Relaxed structures from a DFT study of Al on Si's site next to interstitial F in SiO2 (P3221)

They can include metastable forms, forms that only their symmetry keeps from distorting, and reference structures, such as a clean host or a free molecule. Many lattices were held, and may come from another functional. Learned potentials proposed many of the starting structures, and made any amorphous part.

A supercell with the defect (1 Al, 1 F, 96 O and 47 Si atoms, charge +1, net moment 1 μB), relaxed in HSE06:
145
Lattice="-12.2981 4.2602 0 -2.4596 -12.7805 0 7.3788 4.2602 10.8321" pbc="T T T"
Si -6.065 -1.987 0.009
Si -1.148 -1.974 0.013
Si -10.929 -1.916 0.008
Si -8.534 2.204 0.014
Si -13.423 -6.568 0.086
Si -3.585 -6.094 0.086
O -4.608 -10.319 0.605
O -11.986 -6.204 0.633
O -7.06 -6.03 0.637
O -4.607 -1.752 0.649
O -2.126 -5.903 0.695
O -9.493 -1.663 0.674
O -7.076 2.426 0.65
O -11.993 2.539 0.658
O -9.496 -6.815 1.147
O -4.604 1.71 1.128
O -2.197 -11.117 1.208
O -4.6 -6.685 1.178
O -7.062 -2.483 1.177
O -2.148 -2.487 1.17
O -11.96 -2.383 1.168
O -9.55 1.745 1.178
Si -3.666 -10.793 1.823
Si -10.933 -6.597 1.817
Si -6.086 -6.495 1.827
Si -1.11 -6.455 1.841
Si -3.608 -2.255 1.81
Si -8.51 -2.219 1.829
Si -11.002 2.013 1.818
Si -6.047 1.965 1.803
O -1.64 -7.871 2.398
O -4.125 -3.651 2.43
O -9.066 -3.604 2.434
O -11.449 -7.954 2.495
O -6.548 -7.886 2.471
O 0.754 -3.613 2.47
O -6.543 0.611 2.517
O -1.74 0.645 2.502
O -3.532 -9.613 2.902
O -10.918 -5.404 2.887
O -5.965 3.126 2.917
O -6.009 -5.367 2.968
O -1.082 -5.385 3.036
O -3.55 -1.167 3
O -8.435 -1.125 3.009
O 1.365 -1.119 2.968
Si -7.517 -8.522 3.601
Si -2.588 -8.484 3.56
Si -10.011 -4.256 3.566
Si -5.061 -4.23 3.612
Si -9.998 4.267 3.629
Si -0.135 -4.238 3.66
Si -7.51 0.015 3.664
Si -2.645 -0.015 3.663
O -8.474 -7.388 4.225
O -3.517 -7.32 4.163
O -11.007 -3.153 4.186
O -5.986 -3.076 4.242
O 1.38 1.194 4.203
O -1.068 -3.118 4.335
O -3.601 1.101 4.317
O -8.444 1.176 4.281
O -1.689 -9.11 4.74
O -9.091 -4.892 4.729
O -4.141 -4.854 4.777
O 0.829 -4.885 4.777
O -1.674 -0.614 4.8
O -4.144 3.629 4.772
O -9.13 3.655 4.833
O -6.628 -0.61 4.865
Si -8.569 -6.266 5.386
Si -3.614 -6.256 5.371
Si 1.28 -6.313 5.37
Si -8.547 2.29 5.44
Si -3.643 2.255 5.442
Si 1.292 2.29 5.387
Si -6.092 -2.012 5.45
Si -1.15 -1.979 5.473
O -7.111 -6.021 6.025
O -9.532 -1.917 5.965
O 2.738 2.535 6.049
O -7.088 2.614 6.045
O -2.181 -6.023 6.059
O -4.648 -1.755 6.115
O 0.309 -1.733 6.115
O -2.187 2.486 6.078
O -4.644 -6.824 6.472
O 0.278 -6.786 6.54
O 0.284 1.765 6.53
O -7.117 6.011 6.542
O -7.088 -2.578 6.59
O -2.164 -2.451 6.634
O 2.787 -2.501 6.626
O -4.659 1.799 6.617
Si -6.08 -6.561 7.14
Si -1.166 -6.534 7.204
Si -8.593 -2.443 7.164
Si -1.154 1.988 7.213
Si 3.729 1.983 7.196
Si -6.11 2.119 7.22
Si 1.317 -2.262 7.255
Si -3.624 -2.222 7.268
O -9.103 -3.853 7.753
O 3.181 0.588 7.793
O -4.154 4.855 7.801
O -1.69 -7.906 7.858
O 0.819 -3.664 7.867
O -4.124 -3.606 7.921
O -1.65 0.599 7.863
O -6.728 0.781 7.891
O -5.945 -5.47 8.316
O 3.655 -5.656 8.379
O -1.075 -5.414 8.362
O -3.579 -1.088 8.421
O 3.79 3.019 8.433
O -1.069 3.091 8.385
O -6.037 3.185 8.418
O 1.395 -1.186 8.459
Al 4.532 -4.352 8.901
Si 2.284 -8.595 9.001
Si -5.04 -4.352 9.004
Si -0.132 -4.288 9.012
Si -2.582 0.02 9.044
Si 2.297 0.025 9.013
Si -0.147 4.243 9.024
Si -5.048 4.306 9.022
O 1.38 -7.407 9.608
O -6.082 -3.305 9.691
O -1.055 -3.138 9.655
O 1.367 1.149 9.678
O -3.453 1.199 9.708
O -5.968 5.449 9.67
O -1.107 5.36 9.675
O 3.798 -3.055 9.794
O -6.576 -0.849 10.111
O -4.12 -4.93 10.189
O 0.8 -4.913 10.173
O -1.668 -0.645 10.194
O 3.302 -0.515 10.175
O 0.8 3.648 10.188
O -4.087 3.698 10.161
O 5.692 3.657 10.197
F -5.793 0.234 10.559
Si 1.307 -6.312 10.789
Si -1.131 -2.025 10.815
